Relaxed structures from a DFT study of one H2 molecule in hydrogenated amorphous carbon (a-C:H) with 36% H (modelled as C96H54)

They can include metastable forms, forms that only their symmetry keeps from distorting, and reference structures, such as a clean host or a free molecule. Many lattices were held, and may come from another functional. Learned potentials proposed many of the starting structures, and made any amorphous part.

A cell of the film with one added H2 (96 C and 56 H atoms), relaxed in r2SCAN+rVV10:
152
Lattice="10.2548 -0.0977 -0.2893 -0.0942 10.4037 0.2877 -0.2813 0.2827 10.4784" pbc="T T T"
C 7.509 5.341 -0.03
C 7.934 1.731 0.386
C 5.544 1.968 0.393
C 8.14 3.048 0.377
H 2.396 8.965 0.443
C 4.833 5.099 0.504
H 1.803 6.615 0.519
C 6.388 10.15 0.552
H 4.326 9.358 0.662
H 10.127 0.436 0.799
C 3.097 1.221 0.794
H 0.845 4.402 0.884
C 4.54 0.998 1.097
H 4.499 5.951 1.097
C 5.027 9.959 1.245
H 7.377 7.693 1.337
H 8.117 9.327 1.325
C 7.73 5.125 1.448
C 0.506 3.63 1.569
C 4.846 4.007 1.585
C 8.247 0.935 1.652
C 2.495 2.027 1.669
C 8.179 3.713 1.717
H 4.972 7.289 1.698
C 7.408 10.06 1.669
C 9.738 0.508 1.826
C 1.137 2.474 1.815
C 5.721 2.768 1.768
H 9.504 8.796 1.818
H 1.334 8.699 2.024
C 9.636 3.745 2.28
C 3.746 3.921 2.348
C 7.08 7.4 2.349
H 2.975 4.69 2.39
C 4.742 1.738 2.455
C 7.415 5.928 2.476
C 5.545 7.684 2.542
C 7.055 2.958 2.593
C 5.34 9.225 2.599
C 9.834 9.435 2.642
H 9.775 4.733 2.728
H 3.021 7.613 2.675
C 0.377 1.646 2.819
C 3.445 2.517 2.799
H 1.653 10.137 2.905
C 7.675 1.601 2.988
C 1.078 9.203 2.961
C 6.756 9.663 2.959
C 9.972 2.651 3.316
C 7.566 8.448 3.439
H 3.423 9.899 3.413
H 1.057 1.12 3.49
C 6.698 0.506 3.632
C 5.116 0.828 3.62
C 2.829 7.746 3.742
C 4.465 9.817 3.706
C 7.15 5.301 3.831
C 5.159 6.931 3.791
C 9.014 8.83 3.819
H 1.291 4.162 3.874
H 9.523 7.862 3.94
C 8.757 2.079 3.988
C 6.918 3.735 3.965
C 1.721 8.434 4.063
C 3.098 2.255 4.267
C 5.822 5.862 4.253
H 7.153 8.031 4.356
H 9.129 1.219 4.525
C 0.834 3.429 4.545
C 4.051 7.488 4.616
C 8.362 5.497 4.731
C 5.65 3.654 4.791
H 8.835 6.468 4.841
C 4.282 1.471 4.891
C 8.09 3.139 4.873
C 2.012 2.57 5.023
C 4.622 8.964 4.976
C 8.962 4.354 5.087
C 5.14 4.883 5.065
C 9.183 9.483 5.247
C 6.817 10.235 5.256
C 5.331 2.403 5.479
C 1.324 8.569 5.5
C 5.995 9.202 5.549
C 0.16 4.263 5.687
H 0.944 7.553 5.721
C 3.625 0.454 5.799
H 0.668 5.231 5.771
C 3.684 6.647 5.836
C 4.099 5.363 5.931
C 0.157 9.385 6.064
C 8.049 10.196 6.132
H 9.609 1.409 6.244
C 3.857 9.423 6.192
C 6.278 1.979 6.324
C 7.696 2.47 6.3
C 8.584 1.173 6.518
C 1.946 2.043 6.468
C 2.516 8.721 6.519
C 2.554 0.689 6.555
H 0.29 3.764 6.649
H 3.736 4.725 6.738
H 0.923 2.035 6.839
H 6.108 1.098 6.925
C 6.163 8.672 6.935
C 2.862 7.281 6.96
H 6.189 7.571 6.984
H 2.485 2.749 7.126
H 1.938 6.707 7.101
H 8.746 7.596 7.163
C 7.514 9.326 7.369
C 8.05 3.344 7.496
C 4.812 9.27 7.484
C 0.503 9.559 7.472
H 8.618 1.019 7.601
C 1.986 9.776 7.551
H 9.122 3.455 7.67
H 9.908 5.666 7.843
H 5.047 10.29 7.797
C 8.606 8.397 7.907
H 4.566 6.685 8.109
H 7.277 10.045 8.162
H 6.165 3.705 8.341
C 3.651 7.238 8.303
C 7.244 3.83 8.448
H 0.235 6.003 8.536
C -0.285 9.121 8.47
C 4.012 8.671 8.634
H 8.245 7.917 8.824
C 2.701 9.5 8.892
H 6.347 1.537 9.122
H 3.631 4.576 9.137
H 5.608 5.532 9.107
H 3.019 10.468 9.297
C 2.93 6.603 9.464
H 8.862 4.566 9.56
H 4.612 8.68 9.55
C 7.797 4.346 9.753
C 0.288 9.158 9.86
C 3.346 5.236 9.97
C 1.803 8.815 9.958
H 4.811 2.911 10.123
C 5.751 5.884 10.131
H 7.784 6.492 10.074
H 5.625 6.972 10.075
C 2.043 7.342 10.142
C 6.401 1.443 10.209
H 6.301 9.662 10.274
H 0.132 10.166 10.278
H 2.316 1.135 10.381
H 2.511 4.764 10.493
H -0.263 8.472 10.518

A cell of the film with one added H2 (96 C and 56 H atoms), relaxed in r2SCAN+rVV10:
152
Lattice="10.2548 -0.0977 -0.2893 -0.0942 10.4037 0.2877 -0.2813 0.2827 10.4784" pbc="T T T"
C 7.513 5.344 -0.028
C 7.935 1.737 0.389
C 5.546 1.969 0.395
C 8.15 3.054 0.377
H 2.393 8.942 0.444
C 4.836 5.099 0.5
H 1.798 6.595 0.51
C 6.391 10.152 0.553
H 4.327 9.362 0.663
H 10.129 0.439 0.801
C 3.1 1.216 0.801
H 0.847 4.403 0.889
C 4.543 1 1.101
H 4.495 5.951 1.088
C 5.029 9.962 1.247
H 7.378 7.696 1.338
H 8.119 9.331 1.328
C 7.732 5.128 1.449
C 0.509 3.633 1.578
C 4.85 4.011 1.585
C 8.248 0.94 1.655
C 2.498 2.028 1.672
C 8.183 3.716 1.719
H 4.973 7.29 1.697
C 7.409 10.063 1.671
C 9.74 0.513 1.828
C 1.14 2.477 1.823
C 5.725 2.77 1.77
H 9.503 8.8 1.819
H 1.33 8.697 2.024
C 9.638 3.749 2.286
C 3.749 3.925 2.348
H 2.979 4.694 2.387
C 7.08 7.403 2.35
C 4.746 1.741 2.458
C 7.415 5.931 2.478
C 5.545 7.686 2.542
C 7.058 2.961 2.595
C 5.341 9.227 2.6
C 9.834 9.439 2.643
H 9.776 4.736 2.736
H 3.017 7.614 2.674
C 0.378 1.649 2.825
C 3.449 2.521 2.8
H 1.654 10.139 2.898
C 7.676 1.603 2.991
C 1.077 9.206 2.959
C 6.757 9.665 2.961
C 9.973 2.654 3.322
C 7.566 8.45 3.44
H 3.424 9.902 3.413
H 1.056 1.121 3.495
C 6.698 0.508 3.635
C 5.117 0.83 3.623
C 2.827 7.749 3.741
C 4.465 9.819 3.707
C 7.15 5.303 3.832
C 5.158 6.933 3.79
C 9.014 8.835 3.821
H 1.29 4.169 3.878
H 9.524 7.867 3.943
C 8.758 2.082 3.993
C 6.917 3.737 3.965
C 1.72 8.44 4.063
C 3.1 2.257 4.266
C 5.82 5.864 4.252
H 7.154 8.033 4.357
H 9.129 1.223 4.534
C 0.836 3.434 4.549
C 4.049 7.49 4.615
C 8.361 5.498 4.732
C 5.648 3.656 4.789
H 8.833 6.469 4.841
C 4.28 1.471 4.891
C 8.088 3.141 4.875
C 2.013 2.572 5.022
C 4.62 8.965 4.976
C 8.961 4.356 5.09
C 5.136 4.883 5.062
C 9.182 9.49 5.249
C 6.815 10.234 5.258
C 5.328 2.405 5.478
C 1.323 8.574 5.5
C 5.993 9.201 5.549
C 0.158 4.265 5.693
H 0.94 7.559 5.718
C 3.624 0.454 5.802
H 0.663 5.234 5.78
C 3.678 6.647 5.832
C 4.093 5.362 5.925
C 0.156 9.391 6.066
C 8.046 10.196 6.135
C 3.856 9.422 6.194
H 9.6 1.409 6.264
C 6.272 1.984 6.326
C 7.688 2.476 6.3
C 8.572 1.176 6.527
C 1.939 2.041 6.462
C 2.514 8.722 6.519
C 2.553 0.69 6.557
H 0.287 3.763 6.654
H 3.727 4.723 6.73
H 0.91 2.025 6.811
H 6.103 1.101 6.926
C 6.162 8.666 6.933
C 2.857 7.28 6.957
H 6.185 7.565 6.979
H 2.458 2.749 7.134
H 1.931 6.708 7.103
H 8.756 7.579 7.16
C 7.516 9.315 7.368
C 8.039 3.364 7.487
C 4.811 9.265 7.486
C 0.501 9.56 7.475
H 8.591 1.023 7.609
H 9.108 3.513 7.639
C 1.984 9.775 7.554
H 5.047 10.284 7.802
C 8.609 8.383 7.902
H 4.562 6.678 8.103
H 7.283 10.027 8.169
C 3.647 7.231 8.299
H 6.161 3.673 8.371
C 7.238 3.826 8.453
C -0.286 9.111 8.471
C 4.009 8.663 8.635
H 8.245 7.904 8.819
C 2.697 9.491 8.895
H 0.481 1.882 8.993
H 6.349 1.538 9.123
H 3.644 4.566 9.132
H 5.615 5.536 9.105
H 3.013 10.457 9.307
H 8.866 4.579 9.542
C 2.925 6.587 9.455
H 0.295 2.282 9.597
H 4.608 8.67 9.552
C 7.803 4.352 9.752
C 0.282 9.132 9.862
C 3.352 5.224 9.963
C 1.799 8.797 9.957
H 4.813 2.912 10.125
C 5.755 5.886 10.13
H 7.785 6.498 10.079
H 5.628 6.974 10.076
C 2.037 7.323 10.134
C 6.404 1.445 10.21
H 6.304 9.664 10.276
H 0.114 10.129 10.299
H 2.323 1.115 10.395
H 2.52 4.745 10.484
H -0.263 8.426 10.505

A cell of the film with one added H2 (96 C and 56 H atoms), relaxed in r2SCAN+rVV10:
152
Lattice="10.2548 -0.0977 -0.2893 -0.0942 10.4037 0.2877 -0.2813 0.2827 10.4784" pbc="T T T"
C 7.509 5.341 -0.028
C 7.931 1.734 0.386
C 5.542 1.967 0.393
C 8.144 3.05 0.376
H 2.404 8.935 0.44
C 4.831 5.097 0.499
H 1.791 6.59 0.489
C 6.388 10.15 0.552
H 4.326 9.357 0.661
H 10.128 0.446 0.8
C 3.093 1.223 0.797
H 0.844 4.419 0.904
C 4.537 0.998 1.098
H 4.491 5.949 1.087
C 5.026 9.959 1.246
H 7.378 7.689 1.335
H 8.122 9.328 1.327
C 7.723 5.121 1.449
C 0.504 3.641 1.582
C 4.845 4.008 1.583
C 8.245 0.938 1.653
C 2.493 2.031 1.672
C 8.176 3.71 1.719
H 10.043 6.523 1.702
H 4.973 7.288 1.695
C 7.41 10.06 1.669
C 9.738 0.517 1.827
C 1.135 2.483 1.821
C 5.719 2.767 1.768
H 9.526 8.806 1.82
H 1.376 8.797 2.024
C 9.629 3.744 2.289
C 3.746 3.924 2.349
H 0.471 6.771 2.258
C 7.079 7.399 2.348
H 2.976 4.694 2.391
C 4.74 1.738 2.456
C 7.407 5.924 2.477
C 5.545 7.684 2.54
C 7.053 2.956 2.594
C 5.341 9.224 2.598
C 9.84 9.448 2.646
H 9.76 4.724 2.749
H 3.021 7.631 2.668
C 0.373 1.654 2.821
C 3.445 2.519 2.801
C 7.673 1.6 2.989
C 1.087 9.242 2.981
C 6.757 9.662 2.958
H 1.649 10.185 2.991
C 9.967 2.652 3.321
C 7.568 8.448 3.437
H 3.425 9.899 3.41
H 1.05 1.131 3.495
C 6.697 0.505 3.633
C 5.115 0.827 3.621
C 2.827 7.753 3.736
C 4.465 9.816 3.705
C 7.146 5.299 3.832
C 5.156 6.929 3.788
C 9.017 8.835 3.818
H 1.284 4.166 3.88
H 9.529 7.869 3.937
C 8.754 2.078 3.991
C 6.915 3.734 3.966
C 1.722 8.443 4.063
C 3.096 2.255 4.268
C 5.817 5.861 4.251
H 7.157 8.03 4.355
H 9.125 1.218 4.529
C 0.83 3.431 4.551
C 4.047 7.487 4.611
C 8.359 5.496 4.731
C 5.646 3.652 4.791
H 8.831 6.467 4.839
C 4.28 1.469 4.891
C 8.086 3.138 4.875
C 2.009 2.57 5.025
C 4.621 8.962 4.974
C 8.957 4.354 5.09
C 5.133 4.88 5.062
C 9.184 9.483 5.248
C 6.817 10.231 5.256
C 5.328 2.402 5.48
C 1.324 8.568 5.5
C 5.995 9.198 5.547
C 0.153 4.263 5.694
H 0.945 7.55 5.715
C 3.624 0.451 5.799
H 0.66 5.232 5.782
C 3.675 6.644 5.828
C 4.089 5.36 5.922
C 0.157 9.382 6.065
C 8.049 10.192 6.133
C 3.857 9.42 6.192
H 9.605 1.406 6.252
C 6.274 1.978 6.326
C 7.692 2.47 6.301
C 8.58 1.171 6.523
C 1.945 2.041 6.469
C 2.516 8.719 6.518
C 2.554 0.687 6.556
H 0.283 3.761 6.655
H 3.723 4.722 6.729
H 0.923 2.033 6.842
H 6.105 1.096 6.926
C 6.164 8.664 6.932
C 2.859 7.278 6.955
H 6.187 7.563 6.979
H 2.486 2.746 7.128
H 1.933 6.707 7.105
H 8.757 7.577 7.176
C 7.517 9.315 7.368
C 8.045 3.352 7.494
C 4.813 9.264 7.482
C 0.503 9.556 7.473
H 8.608 1.018 7.605
C 1.986 9.772 7.551
H 9.117 3.483 7.656
H 5.049 10.283 7.797
C 8.611 8.388 7.91
H 4.567 6.678 8.097
H 7.28 10.031 8.164
C 3.652 7.229 8.295
H 6.164 3.688 8.357
C 7.243 3.828 8.451
C -0.283 9.119 8.472
C 4.012 8.662 8.631
H 8.248 7.918 8.833
C 2.702 9.491 8.891
H 6.345 1.536 9.122
H 3.641 4.563 9.131
H 5.611 5.533 9.104
H 3.019 10.457 9.301
C 2.927 6.588 9.447
H 8.866 4.578 9.55
H 4.612 8.669 9.548
C 7.802 4.351 9.752
C 0.292 9.16 9.861
C 3.349 5.224 9.96
C 1.802 8.799 9.951
H 4.809 2.91 10.123
C 5.751 5.884 10.129
H 7.783 6.496 10.083
H 5.625 6.971 10.074
C 2.032 7.322 10.12
C 6.4 1.442 10.209
H 6.301 9.662 10.274
H 0.149 10.172 10.274
H 2.31 1.135 10.385
H 2.514 4.75 10.481
H -0.262 8.483 10.524

A cell of the film with one added H2 (96 C and 56 H atoms), relaxed in r2SCAN+rVV10:
152
Lattice="10.2548 -0.0977 -0.2893 -0.0942 10.4037 0.2877 -0.2813 0.2827 10.4784" pbc="T T T"
C 7.52 5.365 -0.034
C 7.945 1.758 0.383
C 5.553 1.992 0.389
C 8.159 3.075 0.371
H 2.403 8.964 0.438
C 4.842 5.121 0.495
H 1.8 6.619 0.502
C 6.399 10.175 0.548
H 4.336 9.384 0.657
H 10.14 0.464 0.797
C 3.107 1.239 0.796
H 0.855 4.423 0.885
C 4.551 1.022 1.095
H 4.503 5.974 1.083
C 5.038 9.984 1.242
H 7.387 7.717 1.333
H 8.128 9.352 1.323
C 7.74 5.149 1.443
C 8.257 0.961 1.65
C 0.518 3.655 1.575
C 4.857 4.033 1.579
C 2.505 2.05 1.668
C 8.191 3.738 1.714
H 4.983 7.313 1.692
C 7.418 10.085 1.666
C 9.749 0.535 1.825
C 1.148 2.499 1.822
C 5.732 2.793 1.764
H 9.514 8.822 1.814
H 1.346 8.733 2.018
C 9.646 3.771 2.282
C 3.756 3.947 2.342
C 7.089 7.425 2.345
H 2.985 4.715 2.382
C 4.753 1.763 2.452
C 7.423 5.952 2.472
C 5.554 7.708 2.537
C 7.066 2.982 2.589
C 5.349 9.249 2.594
C 9.844 9.461 2.638
H 9.782 4.759 2.731
H 3.027 7.638 2.668
C 0.386 1.671 2.822
C 3.457 2.543 2.795
H 1.662 10.166 2.907
C 7.684 1.625 2.985
C 1.087 9.232 2.957
C 6.765 9.687 2.955
C 9.98 2.677 3.318
C 7.575 8.472 3.435
H 3.432 9.923 3.407
H 1.063 1.143 3.495
C 6.706 0.53 3.629
C 5.125 0.852 3.617
C 2.836 7.77 3.735
C 4.473 9.84 3.701
C 7.158 5.325 3.827
C 5.166 6.955 3.785
C 9.022 8.856 3.815
H 1.297 4.191 3.876
H 9.532 7.889 3.938
C 8.765 2.104 3.988
C 6.926 3.759 3.959
C 1.729 8.46 4.058
C 5.828 5.886 4.247
C 3.107 2.279 4.262
H 7.162 8.055 4.352
H 9.136 1.245 4.528
C 0.843 3.456 4.546
C 4.057 7.512 4.609
C 8.369 5.52 4.728
C 5.656 3.678 4.784
H 8.84 6.492 4.838
C 4.289 1.493 4.886
C 8.095 3.163 4.869
C 2.021 2.595 5.018
C 4.629 8.987 4.971
C 8.968 4.378 5.085
C 5.145 4.906 5.057
C 9.191 9.511 5.244
C 6.824 10.257 5.253
C 5.336 2.427 5.473
C 1.331 8.595 5.495
C 6.002 9.223 5.544
C 0.165 4.288 5.689
H 0.948 7.58 5.713
C 3.633 0.476 5.796
H 0.67 5.258 5.776
C 3.687 6.669 5.826
C 4.101 5.384 5.92
C 0.164 9.412 6.06
C 8.055 10.219 6.13
C 3.865 9.444 6.188
H 9.61 1.432 6.261
C 6.28 2.005 6.32
C 7.696 2.498 6.294
C 8.582 1.199 6.522
C 1.95 2.063 6.459
C 2.523 8.743 6.513
C 2.562 0.711 6.552
H 0.296 3.786 6.651
H 3.735 4.745 6.724
H 0.922 2.048 6.814
H 6.111 1.123 6.92
C 6.171 8.688 6.928
C 2.865 7.301 6.951
H 6.194 7.587 6.973
H 2.475 2.772 7.126
H 1.94 6.729 7.097
H 8.765 7.602 7.16
C 7.524 9.338 7.363
C 8.045 3.388 7.48
C 4.819 9.286 7.48
C 0.51 9.583 7.469
C 1.993 9.797 7.548
H 8.602 1.046 7.604
H 9.113 3.548 7.625
H 5.055 10.305 7.796
C 8.618 8.408 7.899
H 4.569 6.699 8.098
H 7.29 10.051 8.162
C 3.655 7.253 8.294
H 6.168 3.685 8.371
C 7.245 3.846 8.449
C -0.277 9.138 8.465
C 4.017 8.685 8.629
H 8.255 7.932 8.818
C 2.706 9.514 8.888
H 6.358 1.56 9.118
H 0.646 2.171 9.07
H 3.649 4.589 9.127
H 5.622 5.556 9.099
H 3.023 10.479 9.3
C 2.931 6.611 9.45
H 0.078 2.286 9.541
H 8.873 4.6 9.536
H 4.616 8.691 9.546
C 7.81 4.374 9.746
C 0.293 9.169 9.856
C 3.357 5.248 9.958
C 1.806 8.822 9.95
H 4.819 2.934 10.119
C 5.762 5.907 10.124
H 7.792 6.519 10.072
H 5.636 6.995 10.069
C 2.039 7.347 10.126
C 6.412 1.467 10.206
H 6.312 9.687 10.27
H 0.137 10.174 10.279
H 2.326 1.137 10.391
H 2.525 4.769 10.48
H -0.258 8.477 10.508

A cell of the film with one added H2 (96 C and 56 H atoms), relaxed in r2SCAN+rVV10:
152
Lattice="10.2548 -0.0977 -0.2893 -0.0942 10.4037 0.2877 -0.2813 0.2827 10.4784" pbc="T T T"
C 7.527 5.347 -0.007
C 7.928 1.742 0.413
C 5.54 1.984 0.421
C 8.15 3.057 0.402
H 2.346 8.934 0.432
C 4.85 5.098 0.518
H 1.872 6.571 0.54
C 6.372 10.171 0.585
H 4.314 9.378 0.686
H 10.122 0.462 0.803
C 3.095 1.237 0.822
H 0.857 4.425 0.929
C 4.535 1.015 1.126
H 4.49 5.952 1.092
C 5.015 9.977 1.274
H 7.359 7.703 1.362
H 8.096 9.341 1.361
C 7.74 5.133 1.472
C 0.511 3.647 1.604
C 4.858 4.02 1.612
C 8.242 0.945 1.677
C 2.497 2.045 1.697
C 8.185 3.72 1.744
H 4.971 7.295 1.718
C 7.392 10.075 1.697
C 9.737 0.519 1.835
C 1.138 2.488 1.843
C 5.726 2.778 1.798
H 9.496 8.81 1.805
H 1.316 8.668 2.013
C 9.639 3.754 2.312
C 3.753 3.938 2.372
H 2.983 4.708 2.406
C 7.074 7.41 2.373
C 4.743 1.752 2.483
C 7.416 5.936 2.499
C 7.061 2.965 2.621
C 5.542 7.692 2.563
C 5.332 9.235 2.623
C 9.834 9.441 2.632
H 3.025 7.599 2.671
C 0.377 1.651 2.839
C 3.449 2.534 2.826
H 9.774 4.739 2.766
H 1.657 10.129 2.849
C 1.077 9.199 2.939
C 7.678 1.607 3.016
C 6.748 9.674 2.984
C 9.974 2.655 3.344
H 3.418 9.917 3.438
H 1.057 1.116 3.503
C 7.566 8.459 3.455
C 5.116 0.838 3.646
C 6.695 0.514 3.658
C 2.833 7.75 3.735
C 4.459 9.828 3.728
C 5.158 6.935 3.807
C 9.02 8.842 3.815
H 1.293 4.167 3.905
C 7.153 5.307 3.854
H 9.527 7.873 3.942
C 8.761 2.084 4.018
C 6.922 3.741 3.992
C 1.732 8.45 4.05
C 3.101 2.263 4.293
C 5.822 5.868 4.272
H 7.169 8.037 4.377
H 9.134 1.228 4.56
C 0.837 3.432 4.575
C 4.045 7.492 4.621
C 5.653 3.66 4.813
C 8.368 5.5 4.751
H 8.849 6.468 4.846
C 4.286 1.478 4.915
C 8.092 3.142 4.902
C 2.014 2.571 5.049
C 4.62 8.968 4.988
C 8.963 4.358 5.116
C 5.135 4.887 5.078
C 9.203 9.512 5.231
C 6.817 10.23 5.275
C 5.334 2.41 5.503
C 1.342 8.599 5.487
C 5.996 9.194 5.553
C 0.16 4.264 5.718
H 0.942 7.59 5.71
C 3.641 0.46 5.826
H 0.668 5.232 5.807
C 3.666 6.647 5.831
C 4.082 5.363 5.929
C 0.183 9.428 6.04
C 8.057 10.18 6.137
C 3.871 9.426 6.21
H 9.603 1.383 6.32
C 7.696 2.467 6.326
C 6.277 1.983 6.35
C 1.949 2.041 6.492
C 2.527 8.729 6.521
C 2.569 0.692 6.582
C 8.566 1.154 6.553
H 0.288 3.76 6.678
H 3.713 4.726 6.734
H 8.865 7.619 6.827
H 6.105 1.098 6.947
H 0.924 2.022 6.857
H 6.169 7.53 6.945
C 6.172 8.632 6.922
C 2.854 7.283 6.957
H 1.922 6.722 7.108
H 2.477 2.751 7.155
C 7.558 9.227 7.338
C 8.054 3.342 7.522
C 4.832 9.249 7.495
C 0.518 9.556 7.457
H 8.555 0.99 7.636
C 1.997 9.776 7.561
H 9.127 3.462 7.689
C 8.673 8.243 7.713
H 5.086 10.262 7.817
H 4.574 6.669 8.078
H 7.385 9.888 8.197
C 3.66 7.217 8.291
H 6.173 3.705 8.377
C -0.262 8.998 8.401
C 7.253 3.832 8.474
H 8.335 7.563 8.499
C 4.021 8.647 8.638
C 2.706 9.472 8.898
H 6.338 1.549 9.149
H 3.703 4.548 9.136
H 5.631 5.57 9.124
H 3.018 10.43 9.328
C 2.959 6.562 9.451
H 8.879 4.574 9.573
H 4.614 8.648 9.56
C 7.814 4.353 9.775
C 0.275 8.976 9.808
C 1.806 8.756 9.945
C 3.388 5.202 9.962
H 7.906 9.008 9.957
H 7.804 6.494 10.095
H 5.651 6.99 10.122
C 6.393 1.458 10.237
H 4.808 2.93 10.155
C 5.773 5.9 10.156
C 2.09 7.297 10.151
H 6.258 9.685 10.304
H -0.004 9.918 10.309
H 2.312 1.143 10.413
H -0.21 8.182 10.388
H 8.09 8.425 10.372
H 2.552 4.715 10.469

A cell of the film with one added H2 (96 C and 56 H atoms), relaxed in r2SCAN+rVV10:
152
Lattice="10.2548 -0.0977 -0.2893 -0.0942 10.4037 0.2877 -0.2813 0.2827 10.4784" pbc="T T T"
C 7.488 5.357 -0.043
C 7.91 1.749 0.368
C 5.521 1.983 0.374
C 8.123 3.066 0.358
H 2.381 8.957 0.421
C 4.811 5.114 0.48
H 1.792 6.611 0.484
C 6.367 10.166 0.533
H 4.305 9.373 0.642
H 10.107 0.461 0.781
C 3.072 1.238 0.777
H 0.821 4.43 0.882
C 4.516 1.013 1.079
H 4.47 5.965 1.069
C 5.005 9.975 1.226
H 7.358 7.702 1.317
H 8.098 9.343 1.307
C 7.698 5.134 1.433
C 8.224 0.953 1.634
C 0.483 3.654 1.563
C 4.825 4.024 1.564
H 0.09 6.857 1.613
C 7.388 10.075 1.65
C 2.472 2.046 1.653
C 5.698 2.783 1.75
C 8.154 3.725 1.701
H 4.952 7.303 1.677
C 9.717 0.531 1.809
C 1.114 2.496 1.803
H 9.495 8.823 1.8
H 1.337 8.773 2.004
C 9.609 3.758 2.269
C 3.725 3.939 2.329
H -0.007 6.612 2.309
C 7.058 7.412 2.33
C 4.719 1.753 2.437
H 2.954 4.708 2.37
C 7.384 5.938 2.46
C 5.523 7.698 2.522
C 7.032 2.971 2.577
H 2.996 7.636 2.649
C 5.319 9.239 2.579
C 9.817 9.462 2.625
H 9.738 4.739 2.73
C 0.353 1.667 2.804
C 3.424 2.534 2.781
C 6.735 9.677 2.939
H 1.631 10.184 2.931
C 7.652 1.615 2.971
C 1.062 9.245 2.951
C 9.947 2.667 3.303
C 7.546 8.462 3.418
H 3.403 9.914 3.392
H 1.031 1.141 3.476
C 6.676 0.519 3.614
C 5.094 0.842 3.602
C 2.806 7.766 3.716
C 4.444 9.831 3.686
C 7.124 5.314 3.815
C 5.135 6.944 3.769
C 8.995 8.85 3.798
C 6.893 3.749 3.948
H 1.263 4.182 3.862
H 9.507 7.884 3.919
C 8.733 2.093 3.974
C 1.701 8.458 4.041
C 3.076 2.271 4.249
C 5.795 5.876 4.234
H 7.136 8.045 4.337
H 9.104 1.233 4.512
C 0.81 3.446 4.533
C 4.026 7.502 4.591
C 8.337 5.511 4.714
C 5.625 3.668 4.773
H 8.807 6.483 4.826
C 4.26 1.485 4.872
C 8.065 3.153 4.857
C 1.99 2.586 5.006
C 5.111 4.895 5.044
C 4.6 8.977 4.955
C 8.936 4.369 5.072
C 9.163 9.499 5.228
C 6.796 10.246 5.237
C 5.308 2.417 5.461
C 1.304 8.586 5.478
C 5.974 9.212 5.528
C 0.132 4.277 5.677
H 0.923 7.57 5.694
C 3.605 0.467 5.78
H 0.64 5.245 5.769
C 3.653 6.66 5.808
C 4.066 5.375 5.904
C 0.137 9.401 6.043
C 8.028 10.207 6.114
H 9.584 1.421 6.236
C 3.837 9.435 6.172
C 6.253 1.994 6.308
C 7.671 2.486 6.284
C 2.535 0.703 6.536
C 8.558 1.186 6.505
C 1.926 2.057 6.451
C 2.495 8.735 6.497
H 0.259 3.772 6.636
H 3.699 4.738 6.71
H 0.903 2.047 6.823
H 6.084 1.111 6.907
C 2.836 7.295 6.934
C 6.143 8.678 6.912
H 6.166 7.577 6.958
H 2.465 2.762 7.11
H 1.91 6.724 7.084
H 8.741 7.594 7.149
C 7.496 9.328 7.348
C 8.025 3.366 7.477
C 4.792 9.278 7.462
C 0.483 9.574 7.45
C 1.966 9.789 7.53
H 8.585 1.032 7.588
H 9.096 3.497 7.639
H 5.029 10.298 7.778
C 8.593 8.401 7.887
H 4.545 6.693 8.076
H 7.26 10.043 8.146
C 9.952 9.038 8.16
H 6.143 3.706 8.34
C 3.63 7.245 8.274
C 7.222 3.845 8.434
C 3.991 8.678 8.611
H 8.232 7.926 8.808
C 2.682 9.508 8.87
H 6.325 1.553 9.104
H 3.622 4.581 9.111
H 5.592 5.554 9.085
H 3 10.473 9.28
C 2.907 6.605 9.428
H 8.845 4.594 9.533
H 4.59 8.683 9.528
C 7.781 4.367 9.735
C 0.273 9.182 9.837
C 3.329 5.242 9.941
C 1.783 8.818 9.932
H 4.789 2.927 10.105
C 5.732 5.902 10.111
H 7.766 6.512 10.073
H 5.606 6.99 10.059
C 2.016 7.342 10.104
C 6.379 1.458 10.191
H 0.133 10.196 10.245
H 6.28 9.678 10.255
H 2.29 1.151 10.365
H 2.494 4.766 10.461
H -0.289 8.513 10.501
